Relaxed surfaces of TiMnGe (P-62m)

Miller indices refer to the conventional cell with roughly a = 6.5 Å, c = 3.2 Å. A slab's termination, or an adsorbate's site, needn't be the most stable one. Unless it was free, the lattice is the bulk crystal's, which may come from another functional.

A (11-21) slab (15 Ge, 15 Mn and 15 Ti atoms), relaxed in r2SCAN with the first 15 atoms held:
45
Lattice="7.3568 0 0 -1.554 7.1908 0 0 0 25.0922" pbc="T T F"
Ti 3.315 0.453 10.585
Ti -0.258 3.336 10.585
Ge 5.803 1.113 10.814
Ge -0.138 5.907 10.814
Mn 2.061 2.554 12.014
Ge 3.541 4.388 11.969
Ti 0.345 0.428 12.426
Mn 5.793 4.809 12.523
Mn 3.477 6.678 12.523
Ti 4.732 2.208 12.895
Ti 1.159 5.091 12.895
Ge 2.833 0.471 13.123
Ge -0.138 2.868 13.123
Mn 3.477 4.309 14.324
Ge 4.957 6.143 14.278
Ge 0.768 0.952 7.125
Mn 5.115 6.339 7.668
Mn 2.909 1.234 8.133
Mn 0.592 3.104 8.133
Ti 3.211 3.979 8.073
Ge 5.8 4.101 8.157
Ge 2.783 6.535 8.157
Ti 5.847 1.482 8.339
Ti 0.214 6.028 8.339
Mn 0.586 0.726 9.646
Ge 2.076 2.573 9.78
Ti 4.719 5.848 10.008
Mn 4.373 3.083 10.149
Mn 2.09 4.926 10.149
Mn 6.45 1.236 14.925
Ti 1.648 2.042 14.878
Mn -0.154 6.566 14.925
Ti 6.181 3.935 15.238
Ti 2.54 6.872 15.238
Ge 4.195 2.257 15.367
Ge 1.32 4.577 15.367
Mn 4.836 5.993 16.649
Mn 2.836 1.038 16.93
Mn 0.416 2.991 16.93
Ge 0.521 0.645 16.97
Ti 3.25 4.028 16.965
Ti 5.494 1.454 17.336
Ti 0.261 5.677 17.336
Ge 5.717 3.985 17.861
Ge 2.687 6.43 17.861

A (20-21) slab (30 Ge, 30 Mn and 30 Ti atoms), relaxed in r2SCAN with the first 28 atoms held:
90
Lattice="9.2401 0 0 -4.7297 12.3467 0 0 0 25.4085" pbc="T T F"
Ge -0.11 3.498 10.919
Ge -2.475 9.671 10.919
Ti 7.534 1.467 10.987
Ti 5.17 7.64 10.987
Mn 5.125 0.124 11.633
Mn 2.76 6.297 11.633
Ti 0.07 5.687 12.28
Ge 6.766 6.131 12.347
Ti -2.295 11.86 12.28
Ge 4.401 12.305 12.347
Mn 3.281 2.177 12.747
Ge 5.638 2.16 12.704
Mn 7.38 3.747 12.662
Ti 4.69 4.635 12.704
Ge 3.273 8.333 12.704
Mn 0.916 8.35 12.747
Mn 5.015 9.92 12.662
Ti 2.325 10.808 12.704
Ti 0.55 2.331 13.128
Ge 2.146 4.362 13.061
Ti -1.815 8.504 13.128
Ge -0.219 10.535 13.061
Mn 7.38 0.987 13.775
Mn 5.015 7.161 13.775
Ti 4.69 0.377 14.422
Ti 2.325 6.551 14.422
Ge 2.146 0.822 14.489
Ge -0.219 6.995 14.489
Ge 1.263 0.938 7.854
Ge -0.303 10.597 7.896
Ge 2.323 4.531 7.959
Mn -4.011 11.034 8.071
Ti 4.786 3.793 8.199
Ge -1.159 6.443 8.204
Ti 2.229 10.009 8.195
Ge 4.478 8.703 8.34
Ge 6.931 2.381 8.515
Ti 0.166 3.15 8.484
Mn 8.351 0.267 8.638
Mn 2.969 2.27 8.575
Mn 0.422 8.322 8.592
Ti -2.123 8.814 8.553
Mn 5.749 6.664 8.743
Ti 5.11 0.619 8.835
Ti 2.817 6.857 8.971
Mn -2.252 11.566 9.187
Mn 0.531 5.413 9.469
Ti 7.048 4.841 10.039
Ge 4.477 5.269 10.219
Ti 4.559 10.881 10.235
Ge 2.051 11.499 10.185
Mn 5.098 2.837 10.45
Mn 0.949 1.279 10.481
Ti 2.466 3.665 10.542
Mn 2.693 9.041 10.465
Ti 0.077 9.871 10.512
Ge 3.317 1.164 10.581
Ge 0.962 7.413 10.635
Mn -1.39 7.456 10.553
Ge 7.949 3.019 14.773
Mn 0.452 4.597 14.831
Ge 5.581 9.179 14.791
Mn 5.579 3.066 14.942
Ti 6.984 5.448 14.9
Mn -1.943 10.799 14.852
Ti 4.615 11.606 14.905
Mn 3.19 9.205 14.961
Ge 4.441 5.273 15.211
Ge 2.056 11.435 15.172
Ti 2.832 3.21 15.35
Ti 0.394 9.443 15.36
Mn 0.352 1.786 15.903
Mn -1.865 8.126 16.016
Ti 7.022 1.319 16.455
Ti 4.64 7.51 16.51
Mn 2.555 5.362 16.671
Mn 0.201 11.556 16.686
Mn -1.49 4.019 16.826
Ti 0.118 5.995 16.845
Mn 5.271 10.226 16.819
Ti 2.219 0.332 16.898
Ge 4.508 1.605 16.878
Ge 2.075 7.728 16.966
Ge 0.973 3.62 17.195
Ti 5.338 4.052 17.209
Ti 2.78 10.19 17.201
Ge -1.675 10.314 17.342
Mn -0.345 8.39 17.374
Ge 6.797 6.248 17.523
Ge 4.213 12.298 17.507

A (10-11) slab (12 Ge, 12 Mn and 12 Ti atoms), relaxed in r2SCAN with the first 14 atoms held:
36
Lattice="6.6108 0 0 3.3054 6.5724 0 0 0 25.6686" pbc="T T F"
Mn 5.752 0.289 10.892
Ge 6.611 6.495 11.099
Ti 3.96 2.378 11.568
Ge 6.611 2.378 11.568
Ge 3.305 4.833 12.036
Mn 5.752 4.467 12.243
Ti 1.325 0.378 12.695
Mn 1.718 3.171 12.973
Ti 7.936 5.963 13.252
Mn 5.752 1.875 13.704
Ge 3.305 1.508 13.911
Ti 3.96 3.963 14.379
Ge 6.611 3.963 14.379
Ge 3.305 6.418 14.848
Mn 4.914 6.44 7.729
Ti 1.353 2.531 7.928
Ge 6.621 4.763 7.99
Mn 8.959 5.181 8.35
Ge 6.252 0.817 8.572
Ti 3.666 0.663 8.753
Ge 3.522 3.228 8.959
Mn 5.815 2.918 9.461
Ti 4.627 5.464 9.796
Mn 1.679 1.568 10.066
Ti 7.946 4.378 10.334
Mn 5.745 6.057 15.13
Ti 1.384 1.995 15.562
Mn 8.309 4.738 15.826
Ti 4.656 0.996 16.094
Mn 5.862 3.548 16.549
Ge 3.507 3.18 16.953
Ti 4.103 5.696 17.093
Ge 6.669 5.708 17.388
Mn 2.306 1.195 17.514
Ge 6.537 1.462 17.811
Ti 7.857 3.586 17.97

A (0001) slab (12 Ge, 12 Mn and 12 Ti atoms), relaxed in r2SCAN with the first 18 atoms held:
36
Lattice="6.6108 0 0 -3.3054 5.7251 0 0 0 25.9975" pbc="T T F"
Ge 0 0 10.578
Ti 3.96 0 10.578
Ti 1.325 2.296 10.578
Ti -1.98 3.429 10.578
Mn 1.718 0 12.192
Mn -0.859 1.488 12.192
Ge 3.305 1.908 12.192
Ge 0 3.817 12.192
Mn 2.446 4.237 12.192
Ge 0 0 13.806
Ti 3.96 0 13.806
Ti 1.325 2.296 13.806
Ti -1.98 3.429 13.806
Mn 1.718 0 15.42
Mn -0.859 1.488 15.42
Ge 3.305 1.908 15.42
Ge 0 3.817 15.42
Mn 2.446 4.237 15.42
Ge 0 0 7
Ti 4.097 0 7.478
Ti 1.257 2.177 7.478
Ti -2.049 3.548 7.478
Mn 1.644 0 8.866
Mn -0.822 1.424 8.866
Ge 3.305 1.908 8.925
Ge 0 3.817 8.925
Mn 2.483 4.301 8.866
Ge 0 0 17.113
Ti 3.94 0 17.093
Ti 1.335 2.313 17.093
Ti -1.97 3.412 17.093
Mn 1.943 0 18.417
Mn -0.971 1.683 18.417
Mn 2.334 4.043 18.417
Ge 3.305 1.908 18.862
Ge 0 3.817 18.862
